Relaxed crystal structures

Zr5CuSn3 (P63/mcm), relaxed in r2SCAN+rVV10:
{"group": "P6_3/mcm", "cell": {"a": 8.624, "c": 5.847}, "sites": [["Zr", "4d", "1/3", "2/3", 0], ["Zr", "6g", 0.2618, 0, 0.25], ["Cu", "2b", 0, 0, 0], ["Sn", "6g", 0.6137, 0, 0.25]]}

ZrVZn (I4/mmm), relaxed in r2SCAN+rVV10:
{"group": "I4/mmm", "cell": {"a": 3.742, "c": 14.843}, "sites": [["Zr", "4e", 0, 0, 0.1775], ["V", "4c", 0, 0.5, 0], ["Zn", "4e", 0, 0, 0.3738]]}

ZrCu (P21/m), relaxed in r2SCAN+rVV10:
{"group": "P2_1/m", "cell": {"a": 3.267, "b": 4.114, "c": 5.274, "beta": 103.27}, "sites": [["Zr", "2e", 0.1375, 0.25, 0.2981], ["Cu", "2e", 0.4368, 0.25, 0.8559]]}

Zr3Al2 (P42/mnm), relaxed in r2SCAN+rVV10:
{"group": "P4_2/mnm", "cell": {"a": 7.644, "c": 6.96}, "sites": [["Zr", "4d", 0, 0.5, 0.25], ["Zr", "4f", 0.1581, 0.1581, 0], ["Zr", "4g", 0.3023, 0.6977, 0], ["Al", "8j", 0.3792, 0.3792, 0.2148]]}

Zr3Hg (Pm-3n), relaxed in r2SCAN+rVV10:
{"group": "Pm-3n", "cell": {"a": 5.562}, "sites": [["Zr", "6c", 0.25, 0, 0.5], ["Hg", "2a", 0, 0, 0]]}
